Relaxed structures from a DFT study of the gas-phase oxidative addition PtCl2(CO) + CH3CH2I → Pt(C2H5)Cl2I(CO)

They can include metastable forms and fragments. Learned potentials proposed many of the starting structures.

A free molecule (1 C, 2 Cl, 1 O and 1 Pt atoms, singlet), relaxed in ωB97X-D3(BJ):
5
pbc="F F F"
Pt 0.762 -0.313 0.019
C -0.896 0.368 -0.022
O -1.943 0.799 -0.047
Cl 0.482 -1.873 -1.581
Cl 1.595 1.019 1.631

A free molecule (3 C, 2 Cl, 5 H, 1 I, 1 O and 1 Pt atoms, singlet), relaxed in ωB97X-D3(BJ):
13
pbc="F F F"
Pt 1.092 0.762 0.631
C -0.903 0.376 0.128
H -1.353 0.347 1.126
H -1.186 1.289 -0.407
C -1.086 -0.886 -0.666
H -0.581 -0.843 -1.642
H -2.168 -0.994 -0.859
H -0.763 -1.778 -0.109
C 1.81 -0.809 -0.218
O 2.269 -1.724 -0.688
Cl 0.885 -0.448 2.596
Cl 0.421 2.661 1.663
I 1.564 2.046 -1.555

The reactants' complex (3 C, 2 Cl, 5 H, 1 I, 1 O and 1 Pt atoms, singlet), relaxed in ωB97X-D3(BJ):
13
pbc="F F F"
Pt 0.899 1.283 -1.363
C 0.91 1.73 -3.179
O 0.919 2.005 -4.276
Cl -1.229 0.433 -1.567
Cl 3.02 2.121 -1.055
C -0.64 -1.754 1.254
H 0.184 -2.279 1.76
H -0.51 -1.844 0.167
H -1.585 -2.252 1.526
C -0.717 -0.297 1.666
H -0.818 -0.152 2.749
H -1.505 0.252 1.138
I 1.07 0.756 1.179
